Relaxed surfaces of CaAl4O7 (C2/c)

Miller indices refer to the conventional cell with roughly a = 12.9 Å, b = 8.9 Å, c = 5.4 Å, beta = 106.9°. A slab's termination, or an adsorbate's site, needn't be the most stable one. Unless it was free, the lattice is the bulk crystal's, which may come from another functional.

A (100) slab (24 Al, 6 Ca and 42 O atoms), relaxed in r2SCAN+rVV10 with the first 28 atoms held:
72
Lattice="5.438 0 0 0 8.8548 0 0 0 32.0519" pbc="T T F"
O 2.98 3.919 12.25
O 0.261 4.936 12.25
O 4.275 0.509 13.656
O 1.556 8.346 13.656
Al 2.876 3.663 14.022
Al 0.157 5.192 14.022
Al 2.706 0.525 14.546
Al 5.425 8.329 14.546
O 2.188 2.169 14.569
O 4.495 3.951 14.612
O 1.776 4.904 14.612
O 4.907 6.686 14.569
O 0.458 0.288 16.026
Ca 0.458 2.71 16.026
Ca 3.177 6.145 16.026
O 3.177 8.567 16.026
O 1.859 3.951 17.44
O 4.578 4.904 17.44
Al 3.648 0.525 17.506
O 4.166 2.169 17.483
O 1.447 6.686 17.483
Al 0.929 8.329 17.506
Al 3.478 3.663 18.03
Al 0.759 5.192 18.03
O 2.079 0.509 18.396
O 4.798 8.346 18.396
O 3.374 3.919 19.802
O 0.655 4.936 19.802
O 4.646 3.809 7.697
O 1.927 5.046 7.697
Al 3.043 3.893 8.394
Al 0.324 4.962 8.394
O 2.414 2.321 8.728
O 5.133 6.533 8.728
Ca 0.148 2.065 8.82
Ca 2.867 6.79 8.82
O 4.195 0.158 8.969
O 1.476 8.697 8.969
Al 2.746 0.863 9.549
Al 0.027 7.992 9.549
O 0.636 4.199 9.972
O 3.355 4.656 9.972
O 4.813 2.224 11.056
O 2.094 6.631 11.056
Al 4.553 3.998 11.197
Al 1.834 4.857 11.197
O 2.712 0.506 11.321
O 5.431 8.349 11.321
Al 4.365 0.805 11.903
Al 1.646 8.049 11.903
Al 1.988 0.805 20.149
Al 4.707 8.049 20.149
O 3.642 0.506 20.731
O 0.923 8.349 20.731
Al 1.801 3.998 20.855
Al 4.52 4.857 20.855
O 1.541 2.224 20.995
O 4.26 6.631 20.995
O 0.28 4.199 22.08
O 2.999 4.656 22.08
Al 3.607 0.863 22.503
Al 0.888 7.992 22.503
O 2.158 0.158 23.083
O 4.877 8.697 23.083
Ca 0.768 2.065 23.232
Ca 3.487 6.79 23.232
O 3.94 2.321 23.324
O 1.221 6.533 23.324
Al 3.31 3.893 23.658
Al 0.591 4.962 23.658
O 1.707 3.809 24.355
O 4.426 5.046 24.355

A (111) slab (24 Al, 6 Ca and 42 O atoms), relaxed in r2SCAN+rVV10:
72
Lattice="7.7895 0 0 3.7641 9.6856 0 0 0 27.8115" pbc="T T F"
Ca 4.925 8.91 8.3
O 4.881 6.367 8.557
O 9.148 8.012 8.625
O 3.124 0.317 8.801
O 0.721 1.385 8.965
O 6.383 3.529 9.105
Al 6.007 5.174 9.244
Al 8.475 9.464 9.289
Al 2.308 1.626 9.697
Al 7.084 2.089 9.724
O 5.846 0.875 9.954
O 3.065 3.108 10.033
O 7.442 5.87 9.977
Al 8.683 7.05 9.999
Al 4.119 6.644 10.135
O 4.838 8.209 10.42
O 10.248 6.594 10.79
O 4.9 5.195 10.862
O 7.945 8.534 10.856
Al 6.234 8.774 11.281
O 2.253 0.844 11.392
O 7.64 2.367 11.434
Al 3.89 3.774 11.359
Ca 7.032 4.541 11.904
Ca 5.724 0.633 12.24
Al 0.945 1.452 12.436
O 4.975 2.88 12.422
Al 10.041 6.149 12.523
O 2.681 4.432 12.551
O 8.331 6.334 12.767
O 6.03 7.972 12.854
O 0.079 0.062 13.086
O 3.301 6.982 13.606
Al 7.549 7.602 13.672
Al 4.48 8.243 13.686
O 1.409 2.272 13.899
O 8.438 9.053 13.912
Al 5.366 3.083 14.126
Al 2.297 3.723 14.14
O 6.546 4.343 14.205
O 6.003 1.578 14.725
O 3.816 3.353 14.958
O 9.305 4.992 15.045
Al 7.595 5.176 15.289
O 7.166 6.894 15.26
Al 5.138 0.188 15.376
O 4.872 8.446 15.39
Ca 8.148 1.007 15.572
Ca 2.814 6.785 15.907
O 3.829 0.795 16.419
O 9.996 8.958 16.378
Al 3.613 2.551 16.53
Al 5.957 7.552 16.453
O 4.946 6.13 16.949
O 1.902 2.791 16.956
O 7.388 4.731 17.022
O 5.009 3.117 17.392
Al 5.728 4.681 17.677
Al 8.953 4.275 17.812
O 2.405 5.456 17.834
O 6.782 8.217 17.779
O 8.026 0.765 17.858
Al 3.774 0.014 18.114
Al 10.552 9.237 18.088
Al 1.371 1.861 18.522
Al 3.839 6.151 18.568
O 3.463 7.796 18.706
O 5.361 0.255 18.846
O 2.959 1.322 19.011
O 8.488 3.313 19.186
O 4.965 4.958 19.254
Ca 4.921 2.415 19.511

A (31-1) slab (40 Al, 10 Ca and 70 O atoms), relaxed in r2SCAN+rVV10:
120
Lattice="8.3954 0 0 -2.3244 10.128 0 0 0 33.6074" pbc="T T F"
O 3.46 9.16 8.225
O 5.461 3.926 8.731
O -0.568 6.507 8.898
O 7.7 1.428 9.048
Al 6.581 5.19 9.113
Al 4.77 9.921 9.101
O -2.017 9.198 9.352
Al 2.577 8.642 9.619
Ca 1.655 0.882 9.723
O 5.516 6.477 9.775
Al -1.545 7.631 9.828
O 2.662 6.974 10.042
O 3.76 1.826 10.063
Al 4.653 3.315 10.104
O -0.765 4.273 10.155
Ca 1.045 5.494 10.215
Al 7.574 2.572 10.315
O 1.078 9.318 10.505
O 3.69 9.72 10.621
Al 4.097 6.305 10.752
Al 4.758 0.752 11.033
O 3.887 4.575 11.03
O 0.714 2.341 11.172
O 6.023 2.301 11.3
O -1.046 7.659 11.592
Al 0.322 8.752 12.062
O 4.517 7.125 12.229
O 1.338 5.011 12.427
Al 1.057 3.276 12.608
O 4.473 0.501 12.719
Al 6.145 7.079 12.88
O -0.452 10.107 12.981
Al 6.55 2.014 13.068
O 1.353 7.832 13.084
O 7.285 0.474 13.35
Ca 4.043 4.505 13.342
O 2.498 2.728 13.397
Ca 3.498 8.785 13.44
O -0.497 3.161 13.491
O 6.204 5.444 13.461
Al 3.119 1.139 13.603
Al 1.412 6.212 13.691
Al -1.948 9.986 14.004
O 5.315 2.682 14.102
O 6.225 8.252 14.177
Al 7.269 4.521 14.444
O 2.943 6.114 14.53
O 0.193 5.678 14.879
O 3.554 0.932 15.32
O 0.776 0.551 15.571
Al 4.889 2.09 15.688
O 3.74 8.547 15.837
O 6.814 3.973 16.047
Al 3.386 6.835 16.045
Al 2.289 0.419 16.465
Ca 6.355 7.979 16.55
O 6.035 1.23 16.635
O 4.175 3.456 16.58
Al 0.572 5.502 16.608
O 4.866 6.194 16.673
O 1.205 3.933 16.934
Al 5.498 4.626 16.999
O 1.895 6.672 17.027
O 0.036 8.898 16.972
Ca -0.284 2.149 17.058
Al 3.782 9.709 17.142
Al 2.685 3.293 17.563
O -0.743 6.155 17.56
O 2.331 1.581 17.77
Al 1.182 8.038 17.92
O 5.295 9.577 18.037
O 2.517 9.196 18.288
O 5.878 4.45 18.728
O 3.128 4.014 19.077
Al -1.198 5.607 19.163
O -0.155 1.876 19.43
O 0.756 7.446 19.506
Al 8.018 0.142 19.603
Al 4.659 3.916 19.916
Al 2.952 8.989 20.004
O -0.133 4.684 20.146
O 6.568 6.967 20.117
Ca 2.573 1.343 20.167
O 3.573 7.4 20.211
Ca 2.028 5.623 20.266
O -1.214 9.654 20.258
O 4.718 2.296 20.524
Al -0.479 8.114 20.54
O 6.523 0.021 20.626
Al -0.074 3.049 20.728
O 1.598 9.627 20.889
Al 5.014 6.852 20.999
O 4.733 5.117 21.181
O 1.554 3.003 21.378
Al 5.749 1.376 21.545
O 7.116 2.469 22.015
O 0.048 7.827 22.307
O 5.357 7.787 22.435
O 2.184 5.553 22.577
Al 1.313 9.376 22.575
Al 1.974 3.823 22.856
O 2.381 0.408 22.986
O 4.993 0.81 23.102
Al -1.503 7.556 23.293
Ca 5.026 4.634 23.392
O 6.836 5.855 23.452
Al 1.418 6.813 23.504
O 2.311 8.302 23.544
O 3.409 3.154 23.565
Al 7.616 2.497 23.779
O 0.555 3.651 23.832
Ca 4.416 9.246 23.884
Al 3.494 1.486 23.989
O 8.088 0.93 24.255
Al 1.301 0.207 24.506
Al -0.51 4.938 24.494
O -1.63 8.7 24.559
O 6.639 3.621 24.709
O 0.61 6.202 24.876
O 2.611 0.968 25.382

A (110) slab (16 Al, 4 Ca and 28 O atoms), relaxed in r2SCAN+rVV10:
48
Lattice="5.438 0 0 1.8174 7.5745 0 0 0 28.5094" pbc="T T F"
O 2.806 6.449 7.478
Al 4.248 7.133 7.958
O 5.771 2.825 8.089
O 5.47 6.014 8.231
Ca 4.119 4.071 8.458
Al 1.655 6.308 8.788
O 2.471 1.015 8.859
Al 0.846 1.797 9.311
O 5.181 0.366 9.589
O 2.359 5.048 9.754
Al 3.648 1.085 10.228
O 4.036 2.762 10.471
O 1.335 2.404 10.902
Al 1.846 4.076 11.089
O 3.102 0.103 11.528
O 5.715 4.797 11.641
Al 4.56 3.483 11.977
O 2.985 4.217 12.465
Al 5.612 6.386 12.457
Ca 1.375 1.007 12.84
O 1.791 6.721 13.022
O 5.068 2.485 13.286
Al 2.881 5.514 13.693
O 4.505 6.156 13.807
O 2.75 1.419 14.702
Al 4.374 2.06 14.816
O 2.187 5.089 15.223
O 5.465 0.854 15.488
Ca 5.88 6.567 15.67
O 4.271 3.358 16.044
Al 1.644 1.189 16.052
Al 2.696 4.091 16.532
O 1.54 2.778 16.869
O 4.153 7.471 16.981
Al 5.409 3.498 17.421
O 5.921 5.171 17.607
O 3.22 4.813 18.039
Al 3.607 6.489 18.281
O 4.897 2.526 18.756
O 2.074 7.209 18.921
Al 6.41 5.777 19.198
Al 5.6 1.266 19.721
O 4.785 6.559 19.651
Ca 3.136 3.503 20.051
O 1.786 1.561 20.279
O 1.485 4.75 20.42
Al 3.007 0.442 20.552
O 4.449 1.126 21.031

A (33-1) slab (40 Al, 10 Ca and 70 O atoms), relaxed in r2SCAN+rVV10 with the first 42 atoms held:
120
Lattice="7.7895 0 0 -1.0496 16.3225 0 0 0 26.3999" pbc="T T F"
O 4.49 6.666 11.139
Ca 3.959 11.086 11.264
O 0.459 12.005 11.268
Al 0.805 13.752 11.56
O -0.753 14.618 11.629
O 2.363 0.08 11.681
Al 0.623 0.05 11.895
Al 4.987 5.162 11.907
Al 3.483 7.895 11.865
Al 3.141 2.62 12.177
Al 7.021 11.097 12.207
Al 5.517 13.83 12.165
O 1.401 2.59 12.391
O 3.468 4.374 12.443
Al 1.91 5.24 12.512
O 2.255 6.987 12.804
Ca 6.545 7.906 12.809
O 6.014 12.327 12.934
O 6.107 5.647 13.138
O 4.397 8.816 13.054
O 1.637 13.829 13.068
O 4.178 1.772 13.262
O -0.191 9.912 13.332
O 4.838 14.924 13.346
O 3.221 11.414 13.466
O 0.24 0.431 13.596
Ca 2.69 15.834 13.591
Al 0.586 2.178 13.888
O 6.817 3.044 13.957
O 1.094 4.828 14.009
Al 7.144 4.798 14.223
Al 3.718 9.91 14.235
Al 2.214 12.643 14.193
Al 5.298 2.256 14.493
Al 1.872 7.368 14.505
Al 5.752 15.845 14.535
O 0.132 7.338 14.719
O 2.199 9.122 14.77
Al 0.641 9.988 14.84
O 0.986 11.735 15.132
Ca 5.277 12.654 15.136
O 5.795 0.752 15.261
O 3.911 11.256 6.983
Al 4.296 9.798 7.747
Al 2.79 12.245 7.847
O 3.074 8.636 7.908
O 0.943 12.327 8.035
O 3.176 13.936 8.026
Ca 0.715 14.544 8.089
O 6.339 16.171 8.195
Al 6.573 3.768 8.268
O 4.794 4.34 8.288
O 0.3 2.787 8.361
O 5.656 9.015 8.442
Al 0.705 1.135 8.619
O 2.259 0.416 8.692
O 7.207 5.253 8.839
Ca 4.259 6.662 8.793
O 5.718 2.093 8.891
O 1.874 6.894 9.346
Al 2.018 8.63 9.297
O 0.595 9.747 9.33
Al 6.226 0.47 9.353
O 2.806 11.498 9.48
Al 4.555 3.193 9.595
Al 1.045 11.444 9.578
Al 3.391 14.202 9.733
Al 6.766 9.107 9.775
Al 0.362 6.243 9.899
O 3.736 15.999 9.963
Al 3.166 0.428 10.171
O 1.673 14.275 10.16
O 3.357 2.231 10.44
O 7.599 0.893 10.532
O 7.191 7.593 10.543
Ca -0.094 3.235 10.802
O 2.911 9.062 10.75
O 4.467 13.421 10.844
O 5.524 3.862 10.908
O 6.124 10.206 10.992
O 0.85 5.148 11.19
O 1.646 2.27 15.21
O 3.112 13.535 15.408
O 4.761 3.556 15.492
Ca 2.589 4.183 15.597
O 4.768 10.319 15.556
O 6.324 14.679 15.649
O 2.686 6.525 15.868
O 2.044 16.148 15.857
O 6.928 5.187 15.96
Al 7.119 6.99 16.229
O -0.227 9.465 16.24
O 5.499 7.742 16.437
Al 2.133 1.175 16.501
Al 2.469 14.634 16.624
Al 5.844 9.539 16.667
Al 5.73 4.225 16.805
Al 0.401 12.296 16.822
O 6.429 12.243 16.92
Al 4.059 6.948 17.047
O 0.621 0.524 17.054
O 0.85 13.993 17.07
Al -0.573 15.11 17.103
O 4.567 5.325 17.509
Ca 6.026 0.756 17.607
O 3.078 2.165 17.561
O 0.236 7.002 17.708
Al 1.79 6.283 17.78
O 2.196 4.631 18.039
O 3.58 14.726 17.958
O 5.491 3.078 18.112
Al 3.712 3.65 18.132
O 2.896 7.57 18.205
Ca 0.731 9.197 18.311
O 6.059 9.804 18.374
O 0.502 11.414 18.365
O 6.161 15.104 18.492
Al 6.445 11.495 18.553
Al 4.939 13.942 18.653
O 5.325 12.484 19.417

A (11-1) slab (24 Al, 6 Ca and 42 O atoms), relaxed in r2SCAN+rVV10:
72
Lattice="7.7895 0 0 1.4879 8.2625 0 0 0 29.7305" pbc="T T F"
Ca 5.809 1.964 8.49
O 7.37 0.247 8.604
O 2.299 2.188 8.694
O 4.427 4.108 8.699
Al 1.234 0.867 9.208
O 7.023 3.711 9.247
Al 5.8 4.896 9.311
O 3.73 7.748 9.326
Al 3.099 3.389 9.647
O 6.322 6.499 9.766
Al 7.936 7.625 9.864
O 5.475 0.75 10.29
O 1.794 4.38 10.398
Al 4.757 7.209 10.53
Al 8.113 3.384 10.584
O 0.625 1.678 10.696
O 4.011 2.953 11.131
O 8.934 7.037 11.161
O 4.02 5.818 11.351
Al 2.235 5.707 11.501
Al 4.591 1.414 11.605
O 3.487 0.074 11.901
O 7.314 3.869 12.08
Ca 7.72 0.711 12.546
Ca 5.104 4.297 12.804
O 5.563 1.584 13.054
O 1.817 5.075 13.181
Al 8.322 3.85 13.516
Al 4.621 7.714 13.503
O 2.909 7.491 13.569
O 1.108 2.247 13.879
O 5.624 6.361 13.862
Al 2.074 6.276 14.487
O 3.446 0.739 14.745
Al 4.938 1.75 14.672
O 4.367 3.387 14.85
O 7.405 4.447 14.88
O 8.327 7.096 14.985
Al 6.835 6.085 15.058
Al 1.91 1.558 15.244
O 6.149 1.473 15.869
O 2.875 5.587 15.851
Al 7.152 0.12 16.228
O 1.074 0.343 16.162
Al 3.451 3.984 16.214
O 2.166 2.759 16.549
O 6.21 6.25 16.677
Ca 6.669 3.537 16.926
Ca 4.053 7.123 17.185
O 4.459 3.965 17.651
O 8.286 7.761 17.829
Al 7.182 6.421 18.125
Al 1.748 2.127 18.23
O 7.753 2.016 18.38
O 2.839 0.797 18.57
O 7.762 4.881 18.599
O 3.358 6.156 19.034
Al 3.66 4.45 19.146
Al 7.016 0.625 19.2
O 2.189 3.454 19.332
O 6.297 7.085 19.44
Al 3.837 0.209 19.867
O 5.451 1.336 19.964
Al 0.884 4.445 20.083
O 0.254 0.086 20.404
Al 5.973 2.938 20.419
O 4.75 4.123 20.484
Al 2.749 6.967 20.522
O 7.346 3.727 21.031
O 1.684 5.646 21.037
O 4.402 7.588 21.127
Ca 5.964 5.87 21.24

A (101) slab (40 Al, 10 Ca and 70 O atoms), relaxed in r2SCAN+rVV10:
120
Lattice="8.8548 0 0 0 15.2775 0 0 0 25.6663" pbc="T T F"
O 4.452 4.55 8.046
O 8.831 12.189 8.046
O 8.767 3.838 8.22
O 4.516 11.477 8.22
O 8.555 0.852 8.272
O 4.728 8.491 8.272
Ca 6.649 4.536 8.385
Ca 6.633 12.175 8.385
Al 0.607 2.287 8.536
Al 3.821 9.926 8.536
O 2.317 2.345 8.64
Al 3.909 2.984 8.641
O 2.11 9.984 8.64
Al 0.518 10.623 8.641
O 5.055 1.761 8.827
O 2.05 5.946 8.776
O 7.967 6.357 8.759
O 8.227 9.4 8.827
O 2.378 13.585 8.776
O 5.315 13.996 8.759
Al 0.506 5.316 8.975
Al 3.922 12.955 8.975
Al 3.563 5.449 9.292
Al 0.864 13.088 9.292
Al 5.251 0.243 9.633
Al 8.031 7.882 9.633
Al 8.205 0.536 9.926
Al 5.077 8.175 9.926
O 3.762 3.899 10.365
O 4.261 6.65 10.403
O 0.665 11.538 10.365
O 0.167 14.289 10.403
O 0.225 2.064 10.471
O 4.203 9.703 10.471
O 6.667 0.398 10.646
O 6.615 8.037 10.646
O 6.638 3.843 10.675
O 6.644 11.481 10.675
O 0.48 4.811 10.751
O 3.947 12.45 10.751
O 4.002 0.006 10.911
Ca 2.626 1.804 10.945
O 0.426 7.645 10.911
Ca 1.801 9.442 10.945
Al 8.26 3.484 11.185
Al 5.022 11.123 11.185
Al 5.121 3.755 11.529
Al 8.161 11.394 11.529
Al 0.8 6.196 11.795
Al 3.628 13.835 11.795
Al 4.049 6.559 12.17
Al 0.378 14.198 12.17
O 4.735 2.351 12.498
O 2.374 6.335 12.532
O 8.547 9.99 12.498
O 2.053 13.974 12.532
O 4.973 5.133 12.704
O 8.31 12.771 12.704
Ca 6.038 0.373 12.833
O 8.557 0.373 12.833
O 4.725 8.011 12.833
Ca 7.244 8.011 12.833
O 8.31 3.251 12.962
O 4.973 10.89 12.962
O 2.053 2.048 13.135
O 2.374 9.687 13.135
O 8.547 6.033 13.169
O 4.735 13.672 13.169
Al 0.378 1.825 13.497
Al 4.049 9.463 13.497
Al 3.628 2.188 13.871
Al 0.8 9.826 13.871
Al 8.161 4.629 14.137
Al 5.121 12.268 14.137
Al 5.022 4.9 14.482
Al 8.26 12.539 14.482
Ca 1.801 6.58 14.721
Ca 2.626 14.219 14.721
O 4.002 0.739 14.756
O 0.426 8.377 14.756
O 3.947 3.573 14.915
O 0.48 11.212 14.915
O 6.667 0.347 15.02
O 6.644 4.541 14.991
O 6.615 7.986 15.02
O 6.638 12.18 14.991
O 4.203 6.319 15.195
O 0.225 13.958 15.195
O 0.167 1.733 15.264
O 0.665 4.485 15.301
O 4.261 9.372 15.264
O 3.762 12.124 15.301
Al 8.205 0.209 15.74
Al 5.077 7.848 15.74
Al 5.251 0.502 16.033
Al 8.031 8.14 16.033
Al 0.864 2.935 16.374
Al 3.563 10.574 16.374
Al 3.922 3.068 16.692
Al 0.506 10.707 16.692
O 8.227 6.623 16.84
O 5.055 14.261 16.84
O 5.315 2.027 16.907
O 2.378 2.437 16.89
O 7.967 9.665 16.907
O 2.05 10.076 16.89
Al 0.518 5.399 17.025
O 2.11 6.039 17.026
Al 3.909 13.038 17.025
O 2.317 13.677 17.026
Al 3.821 6.097 17.13
Al 0.607 13.735 17.13
Ca 6.633 3.847 17.281
Ca 6.649 11.486 17.281
O 4.516 4.546 17.446
O 4.728 7.532 17.394
O 8.767 12.185 17.446
O 8.555 15.17 17.394
O 8.831 3.834 17.62
O 4.452 11.473 17.62

A (24-1) slab (48 Al, 12 Ca and 84 O atoms), relaxed in r2SCAN+rVV10 with the first 54 atoms held:
144
Lattice="10.4887 0 0 2.1933 14.0965 0 0 0 26.8906" pbc="T T F"
O 6.642 5.324 11.294
O 11.267 8.558 11.304
O 4.332 7.081 11.374
O 5.384 0.258 11.513
O 3.074 2.015 11.594
O 11.131 12.877 11.583
Al 2 0.583 11.708
Al 4.827 1.928 11.913
Al 2.503 3.686 11.963
Al 6.72 12.89 12.09
O 8.252 3.205 12.225
O 4.039 4.495 12.205
O 5.299 9.608 12.197
O 3.015 11.36 12.335
Ca 8.823 0.957 12.393
Ca 7.62 9.76 12.496
O 5.133 13.454 12.554
O 0.656 1.11 12.692
O 1.915 6.222 12.685
O 8.191 7.513 12.664
Al 11.917 11.924 12.799
Al 3.452 7.032 12.926
Al 11.616 8.79 12.976
Al 3.955 10.135 13.181
O 2.881 8.703 13.295
O 7.506 11.937 13.306
O 11.059 10.459 13.376
O 1.623 3.637 13.515
O 5.176 2.16 13.585
O 9.801 5.393 13.595
Al 8.727 3.962 13.71
Al 1.066 5.306 13.914
Al 9.23 7.065 13.965
Al 0.765 2.172 14.092
O 4.491 6.584 14.226
O 10.767 7.874 14.206
O 12.026 12.987 14.198
O 7.549 0.642 14.337
Ca 5.062 4.336 14.394
Ca 3.859 13.139 14.498
O 9.667 2.737 14.555
O 7.383 4.489 14.694
O 8.643 9.601 14.686
O 4.43 10.891 14.666
Al 5.962 1.207 14.801
Al 10.179 10.411 14.927
Al 7.855 12.169 14.978
Al 10.682 13.513 15.182
O 1.551 1.219 15.307
O 9.608 12.082 15.297
O 7.298 13.838 15.378
O 8.35 7.016 15.516
O 1.415 5.538 15.586
O 6.04 8.772 15.597
O 1.737 10.096 7.136
O 5.22 8.256 7.436
O 7.583 5.71 7.841
Al 11.828 8.618 7.849
Ca 6.003 4.12 8.198
Ca 7.514 7.982 8.177
Al 5.067 9.891 8.206
Al 2.118 11.393 8.24
O 2.394 7.339 8.295
O 1.698 1.857 8.351
O 10.49 4.613 8.428
O 6.775 10.338 8.439
O 3.895 11.244 8.355
O 6.566 1.471 8.482
Al 4.126 7.378 8.542
O 12.172 13.183 8.569
O 10.33 8.478 8.682
Al 8.88 5.087 8.814
Al 0.627 0.568 8.912
Al 8.188 1.869 9.102
Al 0.823 3.203 9.076
O 9.919 1.903 9.189
O 4.668 5.742 9.174
O 7.938 3.617 9.429
O 8.91 12.669 9.406
O 4.298 8.964 9.583
O 11.372 11.022 9.569
Al 7.78 11.23 9.611
Al 6.31 0.284 9.847
Al 10.783 12.78 9.881
Al 10.424 9.561 10.113
O 9.086 6.144 10.22
Ca 11.395 6.327 10.225
O 8 0.588 10.296
O 3.654 13.929 10.257
O 6.815 7.95 10.371
O 1.524 4.023 10.537
O 8.82 10.123 10.512
Ca 4.295 11.814 10.54
O 5.692 2.883 10.727
O 6.56 11.855 10.704
Al 4.865 5.438 10.936
Al 5.261 8.475 10.914
Al 7.176 3.698 11.033
Al 7.778 6.735 11.18
Al 4.904 7.362 15.71
Al 5.506 10.398 15.858
Al 7.421 5.622 15.976
Al 7.817 8.659 15.954
O 6.122 2.241 16.186
O 6.99 11.214 16.164
Ca 8.387 2.283 16.351
O 3.863 3.974 16.379
O 11.158 10.073 16.353
O 5.867 6.146 16.519
O 9.028 0.168 16.633
O 4.682 13.509 16.594
Ca 1.287 7.77 16.666
O 3.596 7.952 16.671
Al 2.258 4.536 16.777
Al 1.899 1.317 17.01
Al 6.372 13.813 17.044
Al 4.902 2.867 17.279
O 1.31 3.075 17.321
O 8.384 5.132 17.308
O 3.772 1.427 17.485
O 4.745 10.479 17.462
O 8.014 8.354 17.717
O 2.763 12.194 17.702
Al 11.859 10.893 17.815
Al 4.494 12.227 17.788
Al 12.055 13.529 17.979
Al 3.802 9.009 18.077
O 2.352 5.619 18.209
O 0.51 0.914 18.321
Al 8.556 6.718 18.349
O 6.117 12.625 18.409
O 8.787 2.852 18.536
O 5.907 3.759 18.452
O 2.192 9.484 18.463
O 10.984 12.24 18.54
O 10.288 6.757 18.595
Al 10.564 2.704 18.651
Al 7.615 4.205 18.685
Ca 5.168 6.114 18.713
Ca 6.679 9.977 18.692
Al 0.854 5.478 19.041
O 5.099 8.386 19.05
O 7.462 5.841 19.454
O 10.946 4 19.755
